Relaxed surfaces of TaTi4Ge3 (I4/mcm)

Miller indices refer to the conventional cell with roughly a = 10.0 Å, c = 5.2 Å. A slab's termination, or an adsorbate's site, needn't be the most stable one. Unless it was free, the lattice is the bulk crystal's, which may come from another functional.

A (101) slab (18 Ge, 6 Ta and 24 Ti atoms), relaxed in r2SCAN:
48
Lattice="7.5242 0 0 0.8875 7.4717 0 0 0 27.9689" pbc="T T F"
Ti 3.74 0.243 7.765
Ge 1.357 1.108 8.079
Ge 0.635 4.969 8.052
Ta 5.578 5.104 8.223
Ti 2.678 3.368 8.305
Ti 7.33 7.444 8.495
Ge 5.082 2.277 8.632
Ti 2.772 6.095 9.123
Ti 7.492 2.833 9.581
Ge 5.099 6.722 10.247
Ti 2.843 1.5 10.444
Ge 0.472 0.38 10.534
Ta 4.656 4.147 10.476
Ti 7.439 5.561 10.716
Ge 1.999 3.965 10.972
Ti 5.569 1.215 11.317
Ti 2.867 6.251 12.079
Ge 6.414 3.471 12.42
Ti 0.979 1.871 12.72
Ta 3.791 3.335 12.832
Ge 7.978 7.081 12.837
Ti 5.564 5.942 12.959
Ge 3.325 0.74 13.235
Ti 0.951 4.565 13.656
Ti 5.686 1.33 14.312
Ge 3.312 5.155 14.733
Ti 1.96 7.425 15.01
Ta 2.846 2.56 15.137
Ge 7.07 6.285 15.132
Ti 5.658 4.024 15.249
Ge 7.747 2.424 15.549
Ti 4.657 7.116 15.889
Ti 1.068 4.68 16.652
Ge 4.638 1.93 16.997
Ti 6.722 0.334 17.253
Ge 6.164 5.515 17.435
Ta 1.98 1.748 17.493
Ti 3.794 4.395 17.525
Ge 2.425 6.644 17.722
Ti 6.669 3.062 18.388
Ti 4.753 7.271 18.846
Ge 1.555 3.617 19.337
Ti 7.719 5.923 19.474
Ta 1.059 0.791 19.746
Ti 3.959 2.527 19.664
Ge 6.001 0.926 19.917
Ge 5.28 4.787 19.89
Ti 2.897 5.652 20.204

A (001) slab (24 Ge, 8 Ta and 32 Ti atoms), relaxed in r2SCAN:
64
Lattice="9.9935 0 0 0 9.9935 0 0 0 25.2368" pbc="T T F"
Ge 4.997 4.997 7.472
Ta 0 4.997 7.56
Ti 7.222 4.306 8.741
Ti 2.771 5.688 8.741
Ge 6.718 1.688 8.788
Ti 4.295 2.817 8.803
Ge 1.681 3.296 8.785
Ge 8.313 6.698 8.785
Ti 5.699 7.176 8.803
Ge 3.276 8.306 8.788
Ti 2.253 0.751 8.996
Ti 9.239 2.355 9.009
Ti 0.755 7.639 9.009
Ti 7.741 9.242 8.996
Ta 4.997 0 9.788
Ge 0 0 9.884
Ge 4.997 4.997 10.023
Ta 0 4.997 10.06
Ge 3.381 1.641 11.313
Ti 5.777 2.801 11.289
Ti 2.784 4.215 11.322
Ti 7.209 5.779 11.322
Ti 4.217 7.192 11.289
Ge 6.612 8.352 11.313
Ti 7.815 0.752 11.363
Ti 0.769 2.196 11.404
Ge 8.343 3.364 11.443
Ge 1.65 6.63 11.443
Ti 9.225 7.797 11.404
Ti 2.178 9.242 11.363
Ta 4.997 0 12.517
Ge 0 0 12.62
Ge 4.997 4.997 12.617
Ta 0 4.997 12.719
Ge 6.647 1.633 13.794
Ti 4.228 2.801 13.833
Ti 5.765 7.193 13.833
Ge 3.346 8.361 13.794
Ti 2.212 0.782 13.915
Ti 9.213 2.195 13.947
Ge 1.616 3.356 13.924
Ti 7.175 4.245 13.874
Ti 2.819 5.749 13.874
Ge 8.378 6.638 13.924
Ti 0.78 7.798 13.947
Ti 7.781 9.212 13.915
Ge 0 0 15.214
Ta 4.997 0 15.177
Ta 0 4.997 15.449
Ge 4.997 4.997 15.353
Ti 5.752 2.642 16.227
Ti 2.744 4.245 16.24
Ti 7.25 5.748 16.24
Ti 4.242 7.351 16.227
Ti 0.702 2.18 16.433
Ge 8.273 3.309 16.448
Ge 1.721 6.685 16.448
Ti 9.292 7.814 16.433
Ti 7.768 0.691 16.495
Ge 3.316 1.701 16.452
Ge 6.677 8.292 16.452
Ti 2.225 9.302 16.495
Ta 4.997 0 17.677
Ge 0 0 17.765

A (112) slab (30 Ge, 10 Ta and 40 Ti atoms), relaxed in r2SCAN with the first 30 atoms held:
80
Lattice="7.5242 0 0 0 14.133 0 0 0 26.7225" pbc="T T F"
Ge 7.08 0 11.502
Ge 3.318 1.197 11.502
Ge 3.318 5.869 11.502
Ge 7.08 7.066 11.502
Ti 4.658 8.09 11.992
Ti 4.658 13.109 11.992
Ge 5.512 10.6 12.304
Ti 5.675 2.107 12.363
Ti 5.675 4.96 12.363
Ta 2.875 3.533 12.715
Ta 2.875 10.6 12.715
Ge 0.237 3.533 13.126
Ti 0.074 9.173 13.067
Ti 0.074 12.026 13.067
Ti 1.091 1.024 13.439
Ti 1.091 6.043 13.439
Ge 6.193 0 13.929
Ge 6.193 7.066 13.929
Ge 2.431 8.264 13.929
Ge 2.431 12.936 13.929
Ti 3.77 1.024 14.419
Ti 3.77 6.043 14.419
Ge 4.625 3.533 14.731
Ti 4.787 9.173 14.79
Ti 4.787 12.026 14.79
Ta 1.987 3.533 15.142
Ta 1.987 10.6 15.142
Ti 6.711 2.107 15.494
Ti 6.711 4.96 15.494
Ge 6.873 10.6 15.553
Ge 7.328 10.6 7.618
Ti 7.355 2.227 7.805
Ti 7.355 4.84 7.805
Ta 4.888 3.533 7.872
Ta 4.822 10.6 7.954
Ge 2.033 3.533 8.218
Ti 1.854 9.221 8.456
Ti 1.854 11.979 8.456
Ti 2.816 1.077 8.797
Ti 2.816 5.99 8.797
Ge 0.441 7.081 8.864
Ge 0.441 14.118 8.864
Ge 4.198 8.211 9.074
Ge 4.198 12.988 9.074
Ti 5.548 1.07 9.618
Ti 5.548 5.997 9.618
Ti 6.548 9.148 9.812
Ti 6.548 12.052 9.812
Ge 6.394 3.533 10.021
Ta 3.793 3.533 10.224
Ta 3.726 10.6 10.237
Ti 0.959 2.08 10.652
Ti 0.959 4.987 10.652
Ge 1.057 10.6 10.778
Ti 1.935 8.076 10.999
Ti 1.935 13.123 10.999
Ti 0.215 8.08 15.814
Ti 0.215 13.119 15.814
Ge 1.573 1.213 16.328
Ge 1.573 5.853 16.328
Ge 5.291 0.02 16.36
Ge 5.291 7.047 16.36
Ti 2.927 8.094 16.969
Ti 2.927 13.106 16.969
Ge 3.798 10.6 17.102
Ti 3.922 2.126 17.157
Ti 3.922 4.94 17.157
Ta 0.987 10.6 17.635
Ta 1.204 3.533 17.729
Ge 6.091 3.533 17.842
Ti 5.898 9.114 17.817
Ti 5.898 12.085 17.817
Ti 6.923 1.036 18.152
Ti 6.923 6.03 18.152
Ge 0.748 8.214 18.586
Ge 0.748 12.985 18.586
Ge 4.53 0.057 18.841
Ge 4.53 7.01 18.841
Ti 2.119 1.014 19.002
Ti 2.119 6.052 19.002

A (111) slab (30 Ge, 10 Ta and 40 Ti atoms), relaxed in r2SCAN:
80
Lattice="11.2509 0 0 -2.3742 10.9975 0 0 0 25.3292" pbc="T T F"
Ge 5.284 6.504 7.69
Ge 7.362 3.126 8.326
Ti 0.399 5.971 8.327
Ge 0.603 8.641 8.273
Ge 4.166 10.325 8.251
Ta 1.684 3.196 8.426
Ti 9.926 3.873 8.352
Ti 4.728 4.125 8.442
Ti 1.51 0.049 8.471
Ta 6.514 8.637 8.47
Ti 3.229 7.894 8.665
Ti 8.582 0.846 8.847
Ge 3.685 1.601 8.888
Ti 7.449 5.751 8.974
Ti 9.329 7.943 8.97
Ge -0.312 1.758 9.538
Ge 2.625 5.455 9.614
Ti 1.989 10.225 10.001
Ti 6.104 1.447 10.081
Ge 9.748 5.745 10.345
Ti 4.947 6.441 10.447
Ti 8.115 10.27 10.355
Ge -0.541 9.545 10.537
Ta 5.147 9.484 10.529
Ta 0.593 4.047 10.587
Ge 6.215 4.063 10.581
Ti 8.737 3.332 10.824
Ti 0.662 7.227 10.79
Ge 7.168 7.848 10.898
Ti 1.825 1.201 11
Ti 3.622 3.472 11.057
Ge 2.982 8.238 11.545
Ge 8.249 0.855 11.61
Ti 9.42 7.87 12.236
Ge 4.15 1.188 12.288
Ti 7.584 5.674 12.278
Ti 10.57 1.86 12.477
Ti 2.443 5.8 12.524
Ge -1.77 10.507 12.638
Ta 3.817 10.528 12.586
Ta -0.566 5.011 12.743
Ge 5.021 5.031 12.691
Ti 0.808 9.738 12.805
Ti 6.306 2.681 12.852
Ge 1.476 3.352 13.042
Ti 5.082 7.668 13.093
Ti 6.918 9.864 13.052
Ge 8.628 3.685 13.719
Ge 0.269 7.301 13.784
Ti 2.003 1.068 14.272
Ti 3.801 3.34 14.329
Ge 7.334 7.69 14.431
Ti 8.139 1.209 14.506
Ti 2.589 8.311 14.539
Ta 5.032 0.493 14.742
Ge 10.661 0.478 14.748
Ge 3.792 5.993 14.792
Ta 9.356 6.054 14.8
Ti -1.696 9.097 14.883
Ti 6.387 5.268 14.974
Ge 4.754 9.793 14.984
Ti -0.478 3.094 15.248
Ti 1.262 5.313 15.329
Ge 0.626 10.083 15.715
Ge 5.937 2.782 15.791
Ge 1.941 2.94 16.441
Ti 5.173 7.595 16.359
Ti 7.053 9.787 16.356
Ti 8.295 3.695 16.483
Ti 0.023 7.644 16.664
Ti 0.897 0.415 16.888
Ta 3.942 1.345 16.903
Ti 4.116 4.492 16.858
Ta 7.988 6.901 16.859
Ti 6.95 0.667 16.978
Ge 9.514 1.415 17.003
Ti 2.852 9.567 17.002
Ge -0.915 5.213 17.079
Ge 2.648 6.897 17.057
Ge 9.218 9.034 17.639

A (411) slab (30 Ge, 10 Ta and 40 Ti atoms), relaxed in r2SCAN:
80
Lattice="10.4899 0 0 0.9406 11.2115 0 0 0 25.0361" pbc="T T F"
Ge 7.673 6.301 7.556
Ta 7.254 0.441 7.702
Ti 2.84 8.075 7.69
Ge 10.822 8.901 7.746
Ge 2.794 1.557 8.12
Ti 5.14 5.204 8.059
Ti 5.51 10.571 8.132
Ge 9.551 1.621 8.174
Ti 0.757 3.63 8.223
Ti 7.819 3.824 8.204
Ge 5.637 7.838 8.339
Ti 8.097 8.902 8.324
Ti 2.077 10.781 8.342
Ge 2.292 5.744 8.454
Ta 5.438 2.124 8.694
Ti 10.018 6.45 8.742
Ta 3.395 3.561 9.717
Ge 3.8 9.217 9.745
Ti 9.957 10.663 9.69
Ge 6.218 0.023 10.047
Ti 1.383 8.016 10.134
Ti 0.693 1.891 10.246
Ti 7.285 6.46 10.241
Ge 5.884 4.236 10.327
Ge 9.355 4.314 10.262
Ti 4.071 6.614 10.325
Ti 7.858 2.097 10.405
Ti 3.387 0.471 10.519
Ge 9.004 8.431 10.72
Ta 1.427 4.906 10.844
Ge 1.899 10.527 10.925
Ti 6.131 9.034 10.984
Ti 5.238 2.137 11.833
Ta 9.999 6.285 11.934
Ge 9.528 0.679 11.978
Ge 2.413 2.777 12.094
Ti 7.394 4.62 12.43
Ti 8.078 10.688 12.409
Ge 2.055 6.929 12.5
Ge 5.556 6.986 12.536
Ti 3.55 9.101 12.455
Ti 10.023 3.226 12.627
Ti 4.06 4.813 12.581
Ti 10.707 9.295 12.606
Ge 5.198 11.138 12.943
Ge 7.632 2.024 13.058
Ta 8.102 7.629 13.103
Ti 1.432 0.566 13.203
Ge 5.712 3.388 14.111
Ti 1.48 4.881 14.052
Ta 6.183 9.009 14.192
Ge 9.097 5.483 14.316
Ti 3.283 2.232 14.517
Ti 9.302 0.607 14.631
Ti 3.54 7.301 14.711
Ge 1.727 9.678 14.709
Ti 5.977 0.812 14.79
Ti 10.815 7.454 14.795
Ge 8.745 9.6 14.774
Ti 6.228 5.898 14.902
Ge 0.452 2.68 14.989
Ti 8.144 3.251 15.346
Ge 3.811 4.697 15.291
Ta 4.216 10.353 15.319
Ta 1.233 0.579 16.343
Ti 8.082 7.464 16.294
Ge 5.319 8.17 16.582
Ti 5.533 3.133 16.694
Ti 10.004 5.013 16.712
Ge 1.974 6.076 16.697
Ti 10.281 10.09 16.832
Ti 6.854 10.285 16.814
Ge 3.876 1.146 16.916
Ge 7.609 1.082 16.863
Ti 2.101 3.343 16.904
Ti 2.471 8.711 16.977
Ta 9.906 2.262 17.334
Ge 7.279 5.014 17.29
Ti 4.771 5.839 17.346
Ge 10.428 7.613 17.481
